Relaxed structures from a DFT study of CH2N adsorbed on Co(0001)

They can include metastable forms and reference structures, such as a clean host or a free molecule. Learned potentials proposed many of the starting structures, and made any amorphous part.

A slab (CCo64H2N, net moment 103.4 μB), relaxed in rev-vdW-DF2 with the first 32 atoms held:
68
Lattice="9.913 0 0 -4.9565 8.5849 0 0 0 22.5" pbc="T T F"
Co 0 1.431 6
Co 2.478 1.431 6
Co 4.957 1.431 6
Co 7.435 1.431 6
Co -1.239 3.577 6
Co 1.239 3.577 6
Co 3.717 3.577 6
Co 6.196 3.577 6
Co -2.478 5.723 6
Co 0 5.723 6
Co 2.478 5.723 6
Co 4.957 5.723 6
Co -3.717 7.87 6
Co -1.239 7.87 6
Co 1.239 7.87 6
Co 3.717 7.87 6
Co 1.239 0.715 8.001
Co 3.717 0.715 8.001
Co 6.196 0.715 8.001
Co 8.674 0.715 8.001
Co 0 2.862 8.001
Co 2.478 2.862 8.001
Co 4.957 2.862 8.001
Co 7.435 2.862 8.001
Co -1.239 5.008 8.001
Co 1.239 5.008 8.001
Co 3.717 5.008 8.001
Co 6.196 5.008 8.001
Co -2.478 7.154 8.001
Co 0 7.154 8.001
Co 2.478 7.154 8.001
Co 4.957 7.154 8.001
Co 0.007 1.427 10.038
Co 2.486 1.429 10.037
Co 4.964 1.431 10.039
Co 7.441 1.429 10.035
Co -1.227 3.581 10.047
Co 1.243 3.579 10.047
Co 3.724 3.575 10.036
Co 6.205 3.575 10.035
Co -2.463 5.719 10.041
Co 0.008 5.724 10.042
Co 2.479 5.717 10.04
Co 4.965 5.719 10.036
Co -3.713 7.867 10.034
Co -1.222 7.862 10.05
Co 1.235 7.862 10.049
Co 3.727 7.868 10.031
Co 1.247 0.715 11.979
Co 3.719 0.727 11.976
Co 6.205 0.725 11.975
Co 8.675 0.715 11.977
Co 0.006 2.821 11.977
Co 2.487 2.86 11.978
Co 4.963 2.865 11.978
Co 7.439 2.861 11.977
Co -1.28 4.983 12.05
Co 3.72 5.003 11.976
Co 6.204 5.005 11.976
Co 4.961 7.147 11.979
Co -2.509 7.171 11.961
Co 2.517 7.168 11.96
Co 1.293 4.98 12.054
Co 0.004 7.208 12.063
N 0.001 5.676 13.214
C 0.001 6.678 14.117
H -0.932 6.935 14.63
H 0.935 6.934 14.63

A slab (CCo64H2N, net moment 103.2 μB), relaxed in rev-vdW-DF2 with the first 32 atoms held:
68
Lattice="9.913 0 0 -4.9565 8.5849 0 0 0 22.5" pbc="T T F"
Co 0 1.431 6
Co 2.478 1.431 6
Co 4.957 1.431 6
Co 7.435 1.431 6
Co -1.239 3.577 6
Co 1.239 3.577 6
Co 3.717 3.577 6
Co 6.196 3.577 6
Co -2.478 5.723 6
Co 0 5.723 6
Co 2.478 5.723 6
Co 4.957 5.723 6
Co -3.717 7.87 6
Co -1.239 7.87 6
Co 1.239 7.87 6
Co 3.717 7.87 6
Co 1.239 0.715 8.001
Co 3.717 0.715 8.001
Co 6.196 0.715 8.001
Co 8.674 0.715 8.001
Co 0 2.862 8.001
Co 2.478 2.862 8.001
Co 4.957 2.862 8.001
Co 7.435 2.862 8.001
Co -1.239 5.008 8.001
Co 1.239 5.008 8.001
Co 3.717 5.008 8.001
Co 6.196 5.008 8.001
Co -2.478 7.154 8.001
Co 0 7.154 8.001
Co 2.478 7.154 8.001
Co 4.957 7.154 8.001
Co 0.004 1.431 10.03
Co 7.443 1.431 10.03
Co -1.234 3.575 10.039
Co 1.252 3.569 10.044
Co 6.201 3.572 10.024
Co -2.474 5.72 10.039
Co 0.003 5.719 10.038
Co 2.48 5.719 10.03
Co 4.965 5.718 10.03
Co -3.709 7.864 10.03
Co -1.233 7.867 10.024
Co 1.242 7.862 10.03
Co 3.723 7.865 10.037
Co 2.49 1.432 10.059
Co 4.964 1.426 10.054
Co 3.722 3.564 10.059
Co 1.213 0.692 11.962
Co 6.232 0.694 11.97
Co 8.678 0.712 11.973
Co -0.011 2.86 11.974
Co 7.433 2.857 11.973
Co -1.242 5.01 11.981
Co 1.235 5.02 11.975
Co 3.724 5.041 11.961
Co 6.193 5 11.973
Co -2.473 7.16 11.973
Co 0.002 7.158 11.974
Co 2.482 7.152 11.974
Co 4.964 7.15 11.975
Co 3.719 0.69 12.056
Co 2.425 2.894 12.076
Co 4.981 2.87 12.054
N 3.761 2.122 13.255
C 2.89 2.625 14.147
H 2.188 1.952 14.651
H 3.123 3.569 14.652
